Relaxed surfaces of ZrO2 (P21/c)

Miller indices refer to the conventional cell with roughly a = 5.2 Å, b = 5.2 Å, c = 5.3 Å, beta = 99.5°. A slab's termination, or an adsorbate's site, needn't be the most stable one. Unless it was free, the lattice is the bulk crystal's, which may come from another functional.

A (11-1) slab with F added as an adsorbate (1 F, 24 O and 12 Zr atoms, net moment 1 μB), relaxed in r2SCAN with the first 23 atoms held:
37
Lattice="6.7826 0 0 3.2545 6.5794 0 0 0 23.8342" pbc="T T F"
O 5.074 5.807 6.257
O 4.819 0.089 6.71
O 3.322 3.438 6.796
O 6.991 1.239 7.217
Zr 3.316 5.698 7.161
Zr 4.975 2.039 7.416
O 6.372 3.634 7.364
Zr 1.534 2.753 7.69
Zr 6.45 5.701 7.678
O 3.004 1.3 8.213
O 8.465 4.737 8.405
O 4.521 5.546 8.75
O 5.209 1.8 9.404
O 1.257 2.477 9.776
O 6.715 5.942 9.996
Zr 3.246 1.553 10.312
O 3.439 3.596 10.496
Zr 8.247 4.569 10.552
Zr 4.772 5.146 10.782
O 9.579 6.119 10.838
Zr 6.517 1.583 11.022
O 6.303 3.773 11.339
O 1.724 0.658 11.558
O 4.562 1.415 11.903
O 8.507 4.049 12.599
O 4.499 4.928 12.871
O 6.761 1.825 13.164
Zr 6.459 4.015 13.524
O 6.685 6.048 13.624
Zr 1.415 0.338 13.775
Zr 4.742 1.062 13.858
Zr 3.018 4.065 14.152
O 2.672 1.888 14.28
O 9.399 6.203 14.329
O 4.911 3.034 14.527
O 7.906 3.99 15.171
F 4.787 5.64 15.375

A (11-1) slab with F added as an adsorbate (1 F, 24 O and 12 Zr atoms, net moment 1 μB), relaxed in r2SCAN with the first 23 atoms held:
37
Lattice="6.7826 0 0 3.2545 6.5794 0 0 0 23.8342" pbc="T T F"
O 5.074 5.807 6.257
O 4.819 0.089 6.71
O 3.322 3.438 6.796
O 6.991 1.239 7.217
Zr 3.316 5.698 7.161
Zr 4.975 2.039 7.416
O 6.372 3.634 7.364
Zr 1.534 2.753 7.69
Zr 6.45 5.701 7.678
O 3.004 1.3 8.213
O 8.465 4.737 8.405
O 4.521 5.546 8.75
O 5.209 1.8 9.404
O 1.257 2.477 9.776
O 6.715 5.942 9.996
Zr 3.246 1.553 10.312
O 3.439 3.596 10.496
Zr 8.247 4.569 10.552
Zr 4.772 5.146 10.782
O 9.579 6.119 10.838
Zr 6.517 1.583 11.022
O 6.303 3.773 11.339
O 1.724 0.658 11.558
O 4.564 1.387 11.933
O 8.51 4.139 12.575
O 4.596 4.972 12.87
O 6.782 1.84 13.195
Zr 6.505 4.02 13.505
Zr 1.495 0.413 13.638
O 6.688 6.036 13.91
Zr 3.054 4.039 14.088
Zr 4.846 1.059 14.164
O 2.705 1.956 14.186
O 4.95 3.152 14.537
O 9.795 6.163 14.483
O 7.972 3.915 15.135
F 4.647 0.879 16.058

A (11-1) slab (24 O and 12 Zr atoms), relaxed in r2SCAN with the first 23 atoms held:
36
Lattice="6.7826 0 0 3.2545 6.5794 0 0 0 23.8342" pbc="T T F"
O 5.074 5.807 6.257
O 4.819 0.089 6.71
O 3.322 3.438 6.796
O 6.991 1.239 7.217
Zr 3.316 5.698 7.161
Zr 4.975 2.039 7.416
O 6.372 3.634 7.364
Zr 1.534 2.753 7.69
Zr 6.45 5.701 7.678
O 3.004 1.3 8.213
O 8.465 4.737 8.405
O 4.521 5.546 8.75
O 5.209 1.8 9.404
O 1.257 2.477 9.776
O 6.715 5.942 9.996
Zr 3.246 1.553 10.312
O 3.439 3.596 10.496
Zr 8.247 4.569 10.552
Zr 4.772 5.146 10.782
O 9.579 6.119 10.838
Zr 6.517 1.583 11.022
O 6.303 3.773 11.339
O 1.724 0.658 11.558
O 4.555 1.338 11.93
O 8.497 4.167 12.585
O 4.554 4.977 12.93
O 6.76 1.835 13.122
Zr 1.447 0.383 13.644
Zr 6.568 4.015 13.655
Zr 4.789 1.097 13.918
O 6.647 6.082 13.968
O 2.772 1.897 14.12
Zr 2.919 4.017 14.174
O 9.697 6.278 14.539
O 4.945 3.046 14.625
O 7.945 3.91 15.078

A (11-1) slab (24 O and 12 Zr atoms), relaxed in HSE06+D4 with the first 23 atoms held:
36
Lattice="6.7826 0 0 3.2545 6.5794 0 0 0 23.8342" pbc="T T F"
O 5.074 5.807 6.257
O 4.819 0.089 6.71
O 3.322 3.438 6.796
O 6.991 1.239 7.217
Zr 3.316 5.698 7.161
Zr 4.975 2.039 7.416
O 6.372 3.634 7.364
Zr 1.534 2.753 7.69
Zr 6.45 5.701 7.678
O 3.004 1.3 8.213
O 8.465 4.737 8.405
O 4.521 5.546 8.75
O 5.209 1.8 9.404
O 1.257 2.477 9.776
O 6.715 5.942 9.996
Zr 3.246 1.553 10.312
O 3.439 3.596 10.496
Zr 8.247 4.569 10.552
Zr 4.772 5.146 10.782
O 9.579 6.119 10.838
Zr 6.517 1.583 11.022
O 6.303 3.773 11.339
O 1.724 0.658 11.558
O 4.561 1.335 11.91
O 8.49 4.168 12.56
O 4.559 4.985 12.909
O 6.76 1.834 13.1
Zr 1.451 0.384 13.618
Zr 6.569 4.015 13.624
Zr 4.786 1.094 13.881
O 6.644 6.081 13.934
O 2.779 1.895 14.075
Zr 2.917 4.012 14.128
O 9.697 6.277 14.486
O 4.944 3.043 14.567
O 7.955 3.906 15.028

A (11-1) slab with F added as an adsorbate (1 F, 24 O and 12 Zr atoms, net moment 1 μB), relaxed in HSE06+D4 with the first 23 atoms held:
37
Lattice="6.7826 0 0 3.2545 6.5794 0 0 0 23.8342" pbc="T T F"
O 5.074 5.807 6.257
O 4.819 0.089 6.71
O 3.322 3.438 6.796
O 6.991 1.239 7.217
Zr 3.316 5.698 7.161
Zr 4.975 2.039 7.416
O 6.372 3.634 7.364
Zr 1.534 2.753 7.69
Zr 6.45 5.701 7.678
O 3.004 1.3 8.213
O 8.465 4.737 8.405
O 4.521 5.546 8.75
O 5.209 1.8 9.404
O 1.257 2.477 9.776
O 6.715 5.942 9.996
Zr 3.246 1.553 10.312
O 3.439 3.596 10.496
Zr 8.247 4.569 10.552
Zr 4.772 5.146 10.782
O 9.579 6.119 10.838
Zr 6.517 1.583 11.022
O 6.303 3.773 11.339
O 1.724 0.658 11.558
O 4.569 1.408 11.882
O 8.497 4.047 12.575
O 4.511 4.934 12.855
O 6.76 1.828 13.14
Zr 6.456 4.016 13.49
O 6.692 6.04 13.595
Zr 1.427 0.347 13.744
Zr 4.744 1.05 13.821
Zr 3.023 4.058 14.091
O 2.688 1.892 14.216
O 9.412 6.191 14.269
O 4.907 3.036 14.466
O 7.915 3.97 15.146
F 4.811 5.706 15.366
